Relaxed structures: Pm-3m NdHg(110) on P213 FeSi(110)

4 cells of NdHg(110) on 3 of FeSi(110), with [001] along [1-11]; the film is strained by +0.2% and +0.2% in the plane and −0.1% along its normal. The learned potential PET-MAD placed the film on the substrate, for up to three pairs of terminations. DFT then relaxed up to 6 Å on each side of the interface, with the rest of the substrate held and the rest of the film rigid, and the same atoms of each slab alone.

The interface (96 Fe, 20 Hg, 20 Nd and 96 Si atoms), relaxed in r2SCAN+rVV10:
232
Lattice="4.3987 6.2207 0 -8.7973 6.2207 0 0 0 51.2" pbc="T T F"
Si -6.142 6.091 6.798
Si -1.744 6.091 6.798
Si 2.655 6.091 6.798
Si -2.653 3.682 7.392
Si 1.746 3.682 7.392
Fe -3.933 5.555 7.372
Fe 0.466 5.555 7.372
Si -2.653 9.903 7.392
Fe -3.933 11.775 7.372
Fe -0.473 3.19 8.023
Fe -4.872 9.41 8.023
Fe -0.473 9.41 8.023
Fe -7.068 7.746 8.183
Fe -2.67 7.746 8.183
Fe 1.729 7.746 8.183
Si -0.42 1.023 8.708
Si -4.818 7.244 8.708
Si -0.42 7.244 8.708
Fe -6.097 5.338 8.931
Fe -1.699 5.338 8.931
Fe 2.7 5.338 8.931
Si -3.991 4.687 9.459
Si 0.408 4.687 9.459
Si -3.991 10.908 9.459
Si -1.794 3.083 9.831
Si -6.192 9.303 9.831
Si -1.793 9.303 9.831
Fe 0.481 2.402 10.398
Si -6.997 6.806 10.404
Si -2.598 6.806 10.404
Si 1.801 6.806 10.404
Fe -3.917 8.622 10.398
Fe 0.481 8.622 10.398
Fe -4.89 6.226 11.114
Fe -0.491 6.226 11.114
Fe 3.907 6.226 11.114
Fe -2.691 4.657 11.281
Fe 1.708 4.657 11.281
Fe -2.691 10.878 11.281
Fe -1.706 2.252 11.957
Si -4.803 4.094 11.96
Si -0.405 4.094 11.96
Fe -6.105 8.473 11.957
Fe -1.706 8.473 11.957
Si -4.803 10.314 11.96
Si 0.401 1.555 12.521
Si -3.997 7.776 12.521
Si 0.401 7.776 12.521
Si -6.197 6.221 12.941
Si -1.798 6.221 12.941
Si 2.601 6.221 12.941
Si -2.601 3.678 13.508
Si 1.798 3.678 13.508
Fe -3.902 5.518 13.508
Fe 0.497 5.518 13.508
Si -2.601 9.899 13.508
Fe -3.902 11.739 13.508
Fe -0.497 3.11 14.211
Fe -4.895 9.331 14.211
Fe -0.497 9.331 14.211
Fe -7.095 7.776 14.361
Fe -2.696 7.776 14.361
Fe 1.703 7.776 14.361
Si -0.401 0.988 15.063
Fe -6.101 5.368 15.063
Fe -1.703 5.368 15.063
Fe 2.696 5.368 15.063
Si -4.8 7.208 15.063
Si -0.401 7.208 15.063
Si -3.997 4.665 15.631
Si 0.401 4.665 15.631
Si -3.997 10.886 15.631
Si -1.798 3.11 16.051
Si -6.197 9.331 16.051
Si -1.798 9.331 16.051
Fe 0.497 2.408 16.619
Si -6.999 6.788 16.619
Si -2.601 6.788 16.619
Si 1.798 6.788 16.619
Fe -3.902 8.629 16.619
Fe 0.497 8.629 16.619
Fe -4.895 6.221 17.321
Fe -0.497 6.221 17.321
Fe 3.902 6.221 17.321
Fe -2.696 4.665 17.471
Fe 1.703 4.665 17.471
Fe -2.696 10.886 17.471
Fe -1.703 2.257 18.174
Si -4.8 4.098 18.174
Si -0.401 4.098 18.174
Fe -6.101 8.478 18.174
Fe -1.703 8.478 18.174
Si -4.8 10.319 18.174
Si 0.401 1.555 18.741
Si -3.997 7.776 18.741
Si 0.401 7.776 18.741
Si -6.197 6.221 19.161
Si -1.798 6.221 19.161
Si 2.601 6.221 19.161
Si -2.601 3.678 19.729
Si 1.798 3.678 19.729
Fe -3.902 5.518 19.729
Fe 0.497 5.518 19.729
Si -2.601 9.899 19.729
Fe -3.902 11.739 19.729
Fe -0.497 3.11 20.431
Fe -4.895 9.331 20.431
Fe -0.497 9.331 20.431
Fe -7.095 7.776 20.582
Fe -2.696 7.776 20.582
Fe 1.703 7.776 20.582
Si -0.401 0.988 21.284
Fe -6.101 5.368 21.284
Fe -1.703 5.368 21.284
Fe 2.696 5.368 21.284
Si -4.8 7.208 21.284
Si -0.401 7.208 21.284
Si -3.997 4.665 21.852
Si 0.401 4.665 21.852
Si -3.997 10.886 21.852
Si -1.798 3.11 22.272
Si -6.197 9.331 22.272
Si -1.798 9.331 22.272
Fe 0.497 2.408 22.839
Si -6.999 6.788 22.839
Si -2.601 6.788 22.839
Si 1.798 6.788 22.839
Fe -3.902 8.629 22.839
Fe 0.497 8.629 22.839
Fe -4.895 6.221 23.541
Fe -0.497 6.221 23.541
Fe 3.902 6.221 23.541
Fe -2.696 4.665 23.692
Fe 1.703 4.665 23.692
Fe -2.696 10.886 23.692
Fe -1.703 2.257 24.394
Si -4.8 4.098 24.394
Si -0.401 4.098 24.394
Fe -6.101 8.478 24.394
Fe -1.703 8.478 24.394
Si -4.8 10.319 24.394
Si 0.401 1.555 24.962
Si -3.997 7.776 24.962
Si 0.401 7.776 24.962
Si -6.197 6.221 25.382
Si -1.798 6.221 25.382
Si 2.601 6.221 25.382
Fe -3.901 5.52 25.942
Fe 0.492 5.52 25.948
Si -2.605 9.897 25.949
Fe -3.903 11.738 25.939
Si -2.603 3.676 25.957
Si 1.789 3.678 25.952
Fe -0.492 3.11 26.632
Fe -4.893 9.332 26.631
Fe -0.491 9.331 26.633
Fe -7.088 7.767 26.795
Fe -2.691 7.769 26.799
Fe 1.703 7.765 26.802
Si -0.407 0.961 27.491
Fe -6.103 5.369 27.495
Fe -1.705 5.371 27.498
Fe 2.674 5.354 27.494
Si -4.789 7.191 27.52
Si -0.402 7.192 27.537
Si -3.996 4.686 28.065
Si 0.404 4.686 28.096
Si -3.988 10.905 28.069
Si -1.792 9.348 28.448
Si -1.773 3.062 28.464
Si -6.206 9.315 28.455
Fe 0.487 2.406 29.003
Fe 0.503 8.637 29.031
Fe -3.894 8.659 29
Si -6.987 6.769 29.12
Si -2.616 6.745 29.17
Si 1.77 6.747 29.212
Fe 3.898 6.204 29.704
Fe -2.687 4.572 29.848
Fe -4.876 6.287 29.806
Fe -0.502 6.255 29.833
Fe 1.714 4.572 29.915
Fe -2.666 10.842 29.911
Si -4.834 4.118 30.5
Fe -1.704 8.459 30.546
Si -4.803 10.313 30.491
Fe -1.693 2.285 30.645
Si -0.43 4.133 30.567
Fe -6.154 8.508 30.642
Si 0.46 1.457 31.03
Si -3.959 7.972 31.105
Si 0.448 7.908 31.183
Nd -2.868 5.641 32.291
Nd 2.796 6.063 32.367
Hg -6.415 6.3 32.634
Nd -1.727 9.356 33.088
Hg -4.947 9.315 33.218
Nd 0.642 3.118 33.252
Hg -2.585 2.755 33.376
Hg -0.137 6.334 33.439
Nd -5.419 7.38 35.61
Nd -3.688 10.957 35.597
Hg -4.715 4.244 35.803
Nd -1.555 4.622 35.778
Hg -2.241 7.71 35.85
Hg -0.02 1.52 35.879
Hg 1.972 4.279 35.923
Nd 1.18 7.41 35.939
Hg -2.511 2.989 38.49
Nd 0.788 2.989 38.49
Hg -6.91 6.099 38.49
Nd -3.611 6.099 38.49
Hg -0.312 6.099 38.49
Nd 2.987 6.099 38.49
Hg -4.711 9.21 38.49
Nd -1.412 9.21 38.49
Nd -1.411 4.537 41.213
Nd -5.809 7.647 41.213
Nd 0.789 7.647 41.213
Nd -3.61 10.757 41.213
Hg -0.301 1.435 41.474
Hg -4.699 4.545 41.474
Hg 1.899 4.545 41.474
Hg -2.5 7.656 41.474
Hg -2.503 2.984 43.945
Hg -6.901 6.094 43.945
Hg -0.303 6.094 43.945
Hg -4.702 9.204 43.945
Nd 0.796 2.985 44.166
Nd -3.603 6.096 44.166
Nd 2.995 6.096 44.166
Nd -1.404 9.206 44.166

The strained slab of Pm-3m NdHg(110) alone (20 Hg and 20 Nd atoms), relaxed in r2SCAN+rVV10:
40
Lattice="4.3987 6.2207 0 -8.7973 6.2207 0 0 0 25.6" pbc="T T F"
Hg -2.332 2.82 7.537
Nd 0.955 2.833 7.509
Hg -6.726 5.936 7.537
Nd -3.42 5.926 7.511
Hg -0.128 5.937 7.538
Nd 3.179 5.926 7.51
Hg -4.531 9.04 7.537
Nd -1.245 9.054 7.51
Hg 2.139 4.342 10.05
Hg -0.073 1.213 10.05
Hg -4.458 4.341 10.051
Nd -1.183 4.343 10.134
Hg -2.273 7.433 10.051
Nd -5.59 7.46 10.125
Nd 1.008 7.459 10.125
Nd -3.382 10.564 10.133
Hg -2.332 2.823 12.788
Nd 0.967 2.823 12.788
Hg -6.731 5.933 12.788
Nd -3.432 5.933 12.788
Hg -0.133 5.933 12.788
Nd 3.166 5.933 12.788
Hg -4.531 9.044 12.788
Nd -1.232 9.044 12.788
Nd -1.231 4.37 15.511
Nd -5.63 7.481 15.511
Nd 0.968 7.481 15.511
Nd -3.43 10.591 15.511
Hg -0.121 1.269 15.772
Hg -4.52 4.379 15.772
Hg 2.078 4.379 15.772
Hg -2.32 7.49 15.772
Hg -2.323 2.818 18.243
Hg -6.722 5.928 18.243
Hg -0.124 5.928 18.243
Hg -4.522 9.038 18.243
Nd 0.975 2.819 18.464
Nd -3.423 5.93 18.464
Nd 3.175 5.93 18.464
Nd -1.224 9.04 18.464
